Relaxed structures: amorphous La0.6Zr0.4O1.7 on 4H-SiC

The learned potential PET-MAD made the insulator by melting and quenching. DFT then relaxed each cell, the stacks only partly.

A periodic stack with two interfaces, and hydrogen caps where the channel is cut (C120H24La20O68Si120Zr13), relaxed in r2SCAN:
365
Lattice="9.2284 5.328 0 -9.2284 5.328 0 0 0 45.5879" pbc="T T T"
Si -6.168 5.294 0.041
Si -3.059 5.293 0.021
Si 1.529 2.668 0.439
C -4.616 4.426 0.622
C 4.609 4.416 0.567
C -6.154 7.089 0.641
C -3.086 7.086 0.611
C 0.002 7.081 0.55
C 3.084 7.098 0.583
C 6.149 7.08 0.579
C -1.523 9.738 0.575
C 1.53 9.746 0.642
C -0.006 1.759 0.659
C -1.544 4.407 0.666
C 1.539 4.449 0.654
Si -4.614 4.428 2.504
Si -1.545 4.436 2.522
Si 4.62 4.439 2.476
Si -3.073 7.107 2.495
Si -0.004 7.104 2.472
Si 3.084 7.106 2.481
Si 6.144 7.102 2.48
Si -1.534 9.754 2.48
Si 1.534 9.752 2.512
Si -0.009 1.768 2.567
Si 1.539 4.452 2.563
Si -6.144 7.099 2.565
C -1.538 0.888 3.142
C 1.538 0.888 3.142
C -6.152 3.552 3.142
C -3.076 3.552 3.142
C 0 3.552 3.142
C 3.076 3.552 3.142
C 6.152 3.552 3.142
C -4.614 6.216 3.142
C -1.538 6.216 3.142
C 1.538 6.216 3.142
C 4.614 6.216 3.142
C 0 8.88 3.142
Si -1.538 0.888 5.036
Si 1.538 0.888 5.036
Si -6.152 3.552 5.036
Si -3.076 3.552 5.036
Si 0 3.552 5.036
Si 3.076 3.552 5.036
Si 6.152 3.552 5.036
Si -4.614 6.216 5.036
Si -1.538 6.216 5.036
Si 1.538 6.216 5.036
Si 4.614 6.216 5.036
Si 0 8.88 5.036
C -3.076 1.776 5.666
C 0 1.776 5.666
C 3.076 1.776 5.666
C -7.69 4.44 5.666
C -4.614 4.44 5.666
C -1.538 4.44 5.666
C 1.538 4.44 5.666
C 4.614 4.44 5.666
C 7.69 4.44 5.666
C -3.076 7.104 5.666
C 0 7.104 5.666
C 3.076 7.104 5.666
Si -3.076 1.776 7.554
Si 0 1.776 7.554
Si 3.076 1.776 7.554
Si -7.69 4.44 7.554
Si -4.614 4.44 7.554
Si -1.538 4.44 7.554
Si 1.538 4.44 7.554
Si 4.614 4.44 7.554
Si 7.69 4.44 7.554
Si -3.076 7.104 7.554
Si 0 7.104 7.554
Si 3.076 7.104 7.554
C 0 0 8.178
C -4.614 2.664 8.178
C -1.538 2.664 8.178
C 1.538 2.664 8.178
C 4.614 2.664 8.178
C -6.152 5.328 8.178
C -3.076 5.328 8.178
C 0 5.328 8.178
C 3.076 5.328 8.178
C 6.152 5.328 8.178
C -1.538 7.992 8.178
C 1.538 7.992 8.178
Si 0 0 10.071
Si -4.614 2.664 10.071
Si -1.538 2.664 10.071
Si 1.538 2.664 10.071
Si 4.614 2.664 10.071
Si -6.152 5.328 10.071
Si -3.076 5.328 10.071
Si 0 5.328 10.071
Si 3.076 5.328 10.071
Si 6.152 5.328 10.071
Si -1.538 7.992 10.071
Si 1.538 7.992 10.071
C -3.076 1.776 10.702
C 0 1.776 10.702
C 3.076 1.776 10.702
C -7.69 4.44 10.702
C -4.614 4.44 10.702
C -1.538 4.44 10.702
C 1.538 4.44 10.702
C 4.614 4.44 10.702
C 7.69 4.44 10.702
C -3.076 7.104 10.702
C 0 7.104 10.702
C 3.076 7.104 10.702
H -3.076 1.776 11.772
H 0 1.776 11.772
H 3.076 1.776 11.772
H -7.69 4.44 11.772
H -4.614 4.44 11.772
H -1.538 4.44 11.772
H 1.538 4.44 11.772
H 4.614 4.44 11.772
H 7.69 4.44 11.772
H -3.076 7.104 11.772
H 0 7.104 11.772
H 3.076 7.104 11.772
H -3.076 1.776 15.632
H 0 1.776 15.632
H 3.076 1.776 15.632
H -7.69 4.44 15.632
H -4.614 4.44 15.632
H -1.538 4.44 15.632
H 1.538 4.44 15.632
H 4.614 4.44 15.632
H 7.69 4.44 15.632
H -3.076 7.104 15.632
H 0 7.104 15.632
H 3.076 7.104 15.632
C -3.076 1.776 16.702
C 0 1.776 16.702
C 3.076 1.776 16.702
C -7.69 4.44 16.702
C -4.614 4.44 16.702
C -1.538 4.44 16.702
C 1.538 4.44 16.702
C 4.614 4.44 16.702
C 7.69 4.44 16.702
C -3.076 7.104 16.702
C 0 7.104 16.702
C 3.076 7.104 16.702
Si 0 0 17.333
Si -4.614 2.664 17.333
Si -1.538 2.664 17.333
Si 1.538 2.664 17.333
Si 4.614 2.664 17.333
Si -6.152 5.328 17.333
Si -3.076 5.328 17.333
Si 0 5.328 17.333
Si 3.076 5.328 17.333
Si 6.152 5.328 17.333
Si -1.538 7.992 17.333
Si 1.538 7.992 17.333
C 0 0 19.227
C -4.614 2.664 19.227
C -1.538 2.664 19.227
C 1.538 2.664 19.227
C 4.614 2.664 19.227
C -6.152 5.328 19.227
C -3.076 5.328 19.227
C 0 5.328 19.227
C 3.076 5.328 19.227
C 6.152 5.328 19.227
C -1.538 7.992 19.227
C 1.538 7.992 19.227
Si -3.076 1.776 19.85
Si 0 1.776 19.85
Si 3.076 1.776 19.85
Si -7.69 4.44 19.85
Si -4.614 4.44 19.85
Si -1.538 4.44 19.85
Si 1.538 4.44 19.85
Si 4.614 4.44 19.85
Si 7.69 4.44 19.85
Si -3.076 7.104 19.85
Si 0 7.104 19.85
Si 3.076 7.104 19.85
C -3.076 1.776 21.738
C 0 1.776 21.738
C 3.076 1.776 21.738
C -7.69 4.44 21.738
C -4.614 4.44 21.738
C -1.538 4.44 21.738
C 1.538 4.44 21.738
C 4.614 4.44 21.738
C 7.69 4.44 21.738
C -3.076 7.104 21.738
C 0 7.104 21.738
C 3.076 7.104 21.738
Si -1.538 0.888 22.369
Si 1.538 0.888 22.369
Si -6.152 3.552 22.369
Si -3.076 3.552 22.369
Si 0 3.552 22.369
Si 3.076 3.552 22.369
Si 6.152 3.552 22.369
Si -4.614 6.216 22.369
Si -1.538 6.216 22.369
Si 1.538 6.216 22.369
Si 4.614 6.216 22.369
Si 0 8.88 22.369
C -1.538 0.888 24.262
C 1.538 0.888 24.262
C -6.152 3.552 24.262
C -3.076 3.552 24.262
C 0 3.552 24.262
C 3.076 3.552 24.262
C 6.152 3.552 24.262
C -4.614 6.216 24.262
C -1.538 6.216 24.262
C 1.538 6.216 24.262
C 4.614 6.216 24.262
C 0 8.88 24.262
Si -6.14 7.099 24.847
Si -3.072 1.786 24.916
Si -0.009 1.772 24.856
Si -4.617 4.441 24.897
Si -1.547 4.448 24.913
Si 1.537 4.448 24.851
Si 4.625 4.451 24.895
Si -3.068 7.107 24.921
Si -0.01 7.103 24.931
Si 3.079 7.105 24.897
Si -1.54 9.76 24.935
Si 1.536 9.762 24.905
C -3.056 1.814 26.812
C -0.008 1.784 26.781
C 1.536 4.448 26.781
C 7.685 4.447 26.838
C -7.698 4.452 26.785
C -4.629 4.459 26.766
C -1.546 4.462 26.797
C 4.627 4.478 26.759
C -6.127 7.112 26.752
C -3.075 7.114 26.807
C -0.004 7.097 26.843
C 3.072 7.104 26.781
Si 1.557 2.655 27.011
Si -4.619 2.696 27.372
Si 4.639 2.724 27.396
Si -6.161 5.335 27.424
Si 3.097 5.318 27.402
Si 1.533 8.009 27.415
Si -0.003 0.002 27.458
Si -1.523 2.712 27.462
Si -3.103 5.336 27.454
Si -0.02 5.312 27.472
Si 6.154 5.367 27.473
Si -1.553 7.994 27.529
O -4.707 2.723 29.021
O 4.572 2.815 28.986
O 2.989 5.306 29.039
O -6.186 5.459 29.034
O 0.056 0.141 29.063
O -1.34 2.788 29.09
O 0.074 5.133 29.104
O -3.185 5.254 29.074
O 6.095 5.475 29.077
O 1.595 8.03 29.064
O -1.535 7.928 29.158
Zr 3.189 6.955 30.125
Zr 0.401 3.279 30.423
La -4.596 6.643 30.589
La -3.091 3.485 30.743
La -7.777 4.798 30.659
La -0.388 6.829 30.843
O 1.87 2.104 31.047
La 6.283 4.798 31.177
O 4.649 6.797 31.491
O -5.301 4.563 31.641
O 1.01 4.73 31.59
O 1.927 7.626 31.558
O -0.973 2.625 31.749
O -2.353 5.713 31.73
O -0.685 9.37 31.856
O 4.709 3.292 32.004
La 2.736 3.811 32.911
La 3.462 8.417 33.27
O -3.177 3.067 33.588
O 6.907 5.71 33.662
Zr -1.197 2.443 33.776
Zr -0.646 9.601 33.901
La -2.654 5.587 34.016
O 1.302 9.015 34.118
O -1.625 7.831 34.312
O -0.638 4.25 34.425
O 3.912 5.371 34.417
O 0.104 1.084 34.532
O -4.949 5.557 35.099
Zr 5.529 6.537 35.07
O 2.485 3.06 35.255
O 4.171 7.981 35.639
O -1.976 2.093 35.957
O -0.724 9.706 36.041
Zr -6.003 6.681 36.25
Zr 3.467 4.558 36.311
La 1.5 8.317 36.353
O -2.301 5.513 36.502
O 1.991 5.971 36.591
Zr -0.363 0.979 36.682
La -0.11 4.791 36.73
La -2.271 8.08 36.656
O 4.564 2.83 36.835
O 5.309 5.462 36.758
O -7.652 5.589 36.882
La -4.061 4.036 37.341
O -0.239 7.308 37.7
O 0.248 2.675 37.919
O -5.356 5.937 38.13
O 2.658 4.065 38.299
O 2.849 8.55 38.312
O 8.24 5.541 38.524
O -2.672 7.617 38.919
O -3.069 2.837 39.098
La 2.722 6.359 39.214
La -7.325 5.096 39.284
O 0.227 5.271 39.342
Zr 6.55 6.286 39.345
La 4.404 2.807 39.398
Zr 1.052 3.432 39.706
O 4.811 5.336 39.666
Zr -1.01 6.888 39.655
O 2.335 1.892 40.317
O 0.018 8.069 40.808
O 2.329 4.67 41.038
O -0.02 2.901 41.334
O 6.864 6.236 41.302
O -1.79 5.92 41.411
O 3.143 7.444 41.454
O -3.507 8.477 41.56
O -7.566 4.9 41.677
O -4.58 5.164 41.816
La -2.172 3.509 42.141
La 4.571 5.32 42.217
La -1.151 9.666 42.348
La 1.019 6.221 42.392
La 1.643 1.638 42.612
Zr -5.996 3.813 42.583
Zr -3.374 6.71 42.575
O -1.664 7.865 43.842
O -4.625 2.767 43.856
O 6.214 5.197 43.895
O 2.927 5.302 43.917
O -4.72 7.757 43.908
O 1.638 8.083 43.871
O 0.09 0.147 43.953
O -1.411 2.587 43.979
O -0.007 5.088 43.978
O -2.956 5.257 43.99
O -6.251 5.357 44.016
Si -4.603 2.662 45.507
Si 3.074 5.324 45.535
Si 6.17 5.294 45.512
Si -1.559 7.944 45.496
Si -4.618 7.959 45.525
Si 1.554 7.992 45.519
Si -1.542 2.652 45.574
Si -0.039 5.272 45.575
Si 0.021 10.642 45.571

A periodic stack with two interfaces, and hydrogen caps where the channel is cut (C120H24La20O68Si120Zr13), relaxed in r2SCAN:
365
Lattice="9.2284 5.328 0 -9.2284 5.328 0 0 0 45.2944" pbc="T T T"
Si -1.537 2.681 0.033
Si 1.536 2.686 0.015
Si 4.628 2.68 0.011
Si -0.036 5.331 0.015
Si -3.091 5.406 0.015
Si -1.488 8.014 0.035
Si 0.031 10.635 0.029
C -3.068 1.774 0.602
C 0.013 1.777 0.612
C 3.078 1.784 0.605
C -7.67 4.429 0.641
C 1.517 4.447 0.639
C -4.615 4.479 0.62
C -1.566 4.46 0.636
C 4.614 4.461 0.568
C 7.698 4.465 0.62
C 0.038 7.103 0.623
C 3.115 7.107 0.589
C -3.058 7.156 0.654
Si 0.003 1.775 2.511
Si -4.616 4.446 2.508
Si -1.546 4.444 2.517
Si 1.534 4.441 2.519
Si 4.618 4.447 2.487
Si 7.687 4.448 2.505
Si -6.152 7.103 2.508
Si -3.074 7.114 2.523
Si 0.01 7.102 2.511
Si 3.085 7.103 2.495
Si 6.152 7.098 2.495
Si 1.543 9.763 2.519
C -1.538 0.888 3.142
C 1.538 0.888 3.142
C -6.152 3.552 3.142
C -3.076 3.552 3.142
C 0 3.552 3.142
C 3.076 3.552 3.142
C 6.152 3.552 3.142
C -4.614 6.216 3.142
C -1.538 6.216 3.142
C 1.538 6.216 3.142
C 4.614 6.216 3.142
C 0 8.88 3.142
Si -1.538 0.888 5.036
Si 1.538 0.888 5.036
Si -6.152 3.552 5.036
Si -3.076 3.552 5.036
Si 0 3.552 5.036
Si 3.076 3.552 5.036
Si 6.152 3.552 5.036
Si -4.614 6.216 5.036
Si -1.538 6.216 5.036
Si 1.538 6.216 5.036
Si 4.614 6.216 5.036
Si 0 8.88 5.036
C -3.076 1.776 5.666
C 0 1.776 5.666
C 3.076 1.776 5.666
C -7.69 4.44 5.666
C -4.614 4.44 5.666
C -1.538 4.44 5.666
C 1.538 4.44 5.666
C 4.614 4.44 5.666
C 7.69 4.44 5.666
C -3.076 7.104 5.666
C 0 7.104 5.666
C 3.076 7.104 5.666
Si -3.076 1.776 7.554
Si 0 1.776 7.554
Si 3.076 1.776 7.554
Si -7.69 4.44 7.554
Si -4.614 4.44 7.554
Si -1.538 4.44 7.554
Si 1.538 4.44 7.554
Si 4.614 4.44 7.554
Si 7.69 4.44 7.554
Si -3.076 7.104 7.554
Si 0 7.104 7.554
Si 3.076 7.104 7.554
C 0 0 8.178
C -4.614 2.664 8.178
C -1.538 2.664 8.178
C 1.538 2.664 8.178
C 4.614 2.664 8.178
C -6.152 5.328 8.178
C -3.076 5.328 8.178
C 0 5.328 8.178
C 3.076 5.328 8.178
C 6.152 5.328 8.178
C -1.538 7.992 8.178
C 1.538 7.992 8.178
Si 0 0 10.071
Si -4.614 2.664 10.071
Si -1.538 2.664 10.071
Si 1.538 2.664 10.071
Si 4.614 2.664 10.071
Si -6.152 5.328 10.071
Si -3.076 5.328 10.071
Si 0 5.328 10.071
Si 3.076 5.328 10.071
Si 6.152 5.328 10.071
Si -1.538 7.992 10.071
Si 1.538 7.992 10.071
C -3.076 1.776 10.702
C 0 1.776 10.702
C 3.076 1.776 10.702
C -7.69 4.44 10.702
C -4.614 4.44 10.702
C -1.538 4.44 10.702
C 1.538 4.44 10.702
C 4.614 4.44 10.702
C 7.69 4.44 10.702
C -3.076 7.104 10.702
C 0 7.104 10.702
C 3.076 7.104 10.702
H -3.076 1.776 11.772
H 0 1.776 11.772
H 3.076 1.776 11.772
H -7.69 4.44 11.772
H -4.614 4.44 11.772
H -1.538 4.44 11.772
H 1.538 4.44 11.772
H 4.614 4.44 11.772
H 7.69 4.44 11.772
H -3.076 7.104 11.772
H 0 7.104 11.772
H 3.076 7.104 11.772
H -3.076 1.776 15.632
H 0 1.776 15.632
H 3.076 1.776 15.632
H -7.69 4.44 15.632
H -4.614 4.44 15.632
H -1.538 4.44 15.632
H 1.538 4.44 15.632
H 4.614 4.44 15.632
H 7.69 4.44 15.632
H -3.076 7.104 15.632
H 0 7.104 15.632
H 3.076 7.104 15.632
C -3.076 1.776 16.702
C 0 1.776 16.702
C 3.076 1.776 16.702
C -7.69 4.44 16.702
C -4.614 4.44 16.702
C -1.538 4.44 16.702
C 1.538 4.44 16.702
C 4.614 4.44 16.702
C 7.69 4.44 16.702
C -3.076 7.104 16.702
C 0 7.104 16.702
C 3.076 7.104 16.702
Si 0 0 17.333
Si -4.614 2.664 17.333
Si -1.538 2.664 17.333
Si 1.538 2.664 17.333
Si 4.614 2.664 17.333
Si -6.152 5.328 17.333
Si -3.076 5.328 17.333
Si 0 5.328 17.333
Si 3.076 5.328 17.333
Si 6.152 5.328 17.333
Si -1.538 7.992 17.333
Si 1.538 7.992 17.333
C 0 0 19.227
C -4.614 2.664 19.227
C -1.538 2.664 19.227
C 1.538 2.664 19.227
C 4.614 2.664 19.227
C -6.152 5.328 19.227
C -3.076 5.328 19.227
C 0 5.328 19.227
C 3.076 5.328 19.227
C 6.152 5.328 19.227
C -1.538 7.992 19.227
C 1.538 7.992 19.227
Si -3.076 1.776 19.85
Si 0 1.776 19.85
Si 3.076 1.776 19.85
Si -7.69 4.44 19.85
Si -4.614 4.44 19.85
Si -1.538 4.44 19.85
Si 1.538 4.44 19.85
Si 4.614 4.44 19.85
Si 7.69 4.44 19.85
Si -3.076 7.104 19.85
Si 0 7.104 19.85
Si 3.076 7.104 19.85
C -3.076 1.776 21.738
C 0 1.776 21.738
C 3.076 1.776 21.738
C -7.69 4.44 21.738
C -4.614 4.44 21.738
C -1.538 4.44 21.738
C 1.538 4.44 21.738
C 4.614 4.44 21.738
C 7.69 4.44 21.738
C -3.076 7.104 21.738
C 0 7.104 21.738
C 3.076 7.104 21.738
Si -1.538 0.888 22.369
Si 1.538 0.888 22.369
Si -6.152 3.552 22.369
Si -3.076 3.552 22.369
Si 0 3.552 22.369
Si 3.076 3.552 22.369
Si 6.152 3.552 22.369
Si -4.614 6.216 22.369
Si -1.538 6.216 22.369
Si 1.538 6.216 22.369
Si 4.614 6.216 22.369
Si 0 8.88 22.369
C -1.538 0.888 24.262
C 1.538 0.888 24.262
C -6.152 3.552 24.262
C -3.076 3.552 24.262
C 0 3.552 24.262
C 3.076 3.552 24.262
C 6.152 3.552 24.262
C -4.614 6.216 24.262
C -1.538 6.216 24.262
C 1.538 6.216 24.262
C 4.614 6.216 24.262
C 0 8.88 24.262
Si -4.612 4.45 24.841
Si 0.009 1.78 24.901
Si -1.529 4.442 24.915
Si 1.541 4.438 24.909
Si 4.611 4.427 24.908
Si -6.169 7.091 24.911
Si -3.079 7.102 24.911
Si -0.006 7.101 24.907
Si 3.066 7.1 24.855
Si 6.162 7.091 24.851
Si -1.535 9.759 24.903
Si 1.527 9.768 24.901
C -4.605 4.431 26.737
C 0.007 1.779 26.78
C -1.533 4.427 26.82
C 4.597 4.408 26.8
C 1.548 4.452 26.795
C -6.203 7.044 26.799
C -3.107 7.088 26.798
C -0.012 7.082 26.792
C 3.063 7.099 26.801
C 6.162 7.057 26.789
C -1.527 9.749 26.78
C 1.519 9.746 26.78
Si 4.627 7.978 26.999
Si 0.005 0.004 27.425
Si -1.518 2.643 27.409
Si 1.527 2.688 27.448
Si -6.164 5.244 27.436
Si 6.149 5.242 27.42
Si -3.08 5.315 27.443
Si -4.689 7.936 27.423
Si -1.557 7.965 27.424
Si 1.49 7.994 27.434
Si 0.01 5.323 27.465
Si 3.09 5.314 27.456
O -1.565 2.503 29.033
O 4.308 2.542 29.02
O -6.08 4.967 29.037
O -3.186 5.218 29.048
O 6.227 5.19 29.042
O -1.575 7.914 29.042
O 0.018 0.13 29.057
O 1.522 2.872 29.095
O 0.063 5.314 29.123
O 3.069 5.454 29.087
O 1.514 7.949 29.056
Zr 7.639 6.016 30.301
Zr 1.674 4.619 30.429
La 3.379 8.015 30.506
La -7.034 6.389 30.613
La -3.437 8.111 30.635
La -2.039 4.169 30.675
La -0.094 7.553 30.832
O 6.049 7.108 31.177
O -1.383 9.616 31.353
O 2.032 6.425 31.454
O 0.011 4.71 31.623
O -2.127 6.43 31.622
O -0.136 1.52 31.668
O -7.311 4.252 31.772
O 2.134 3.282 31.959
O 5.08 4.379 32.156
O -5.178 6.555 32.261
O 3.999 7.865 32.908
Zr 5.287 6.187 32.958
Zr 0.266 3.129 33.065
O -1.691 3.542 33.282
La -0.232 10.246 33.34
La -5.716 4.728 33.664
O -0.278 7.64 33.712
La 3.954 3.153 33.804
La -1.845 5.872 33.829
O 6.861 5.994 34.131
La 1.962 6.847 34.106
O 3.812 5.461 34.235
O 0.363 1.668 34.469
O 0.674 4.614 34.617
O 1.531 9.575 34.816
O -3.677 4.539 35.12
O -3.142 7.47 35.18
O -5.786 6.712 35.282
La -2.072 2.511 35.632
La -0.858 8.053 36.267
Zr -4.176 6.035 36.363
La -7.769 6.083 36.518
O 1.1 6.785 36.488
O -1.465 5.595 36.635
Zr 0.525 4.801 36.718
O -0.077 2.797 37.125
O -5.753 5.03 37.337
O 6.128 6.865 37.293
O -0.334 10.034 37.382
O 2.222 4.599 37.903
O -3.727 6.768 38.231
O -0.895 7.715 38.666
O 2.039 1.854 38.786
O -0.131 4.857 38.835
Zr -1.962 5.828 38.953
La 1.776 6.787 39.099
Zr -3.305 1.927 39.203
Zr 0.324 2.788 39.239
La 3.945 3.656 39.247
O -3.155 4.009 39.237
Zr -1.112 9.723 39.259
O -1.115 1.29 39.495
O 4.094 6.397 39.498
La -5.637 5.287 39.581
O 6.234 4.361 39.798
O 2.705 8.716 40.834
O -1.942 6.128 40.863
O -4.724 6.917 40.992
O -0.304 9.464 41.078
O -0.13 3.331 41.197
O 2.779 3.59 41.244
O 1.602 6.082 41.172
O -3.168 2.012 41.265
O -7.403 5.991 41.324
La 3.873 6.771 42.127
La -2.733 8.008 42.108
La -1.21 1.015 42.158
La -2.514 4.182 42.158
Zr 1.195 4.534 42.331
Zr 1.466 9.525 42.282
Zr 3.078 1.847 42.419
O 6.222 5.309 43.529
O 1.583 2.758 43.635
O -4.472 2.864 43.64
O 2.847 5.269 43.633
O -6.286 5.37 43.611
O -4.641 7.957 43.647
O 1.725 8.05 43.631
O -1.499 2.697 43.692
O -0.105 5.23 43.666
O -3.131 5.61 43.69
O -1.361 8.035 43.723
O 0.155 10.563 43.676
Si 6.169 5.333 45.183
Si -4.568 2.718 45.265
Si -6.16 5.327 45.282
Si 3.043 5.321 45.277
Si 1.582 7.987 45.28
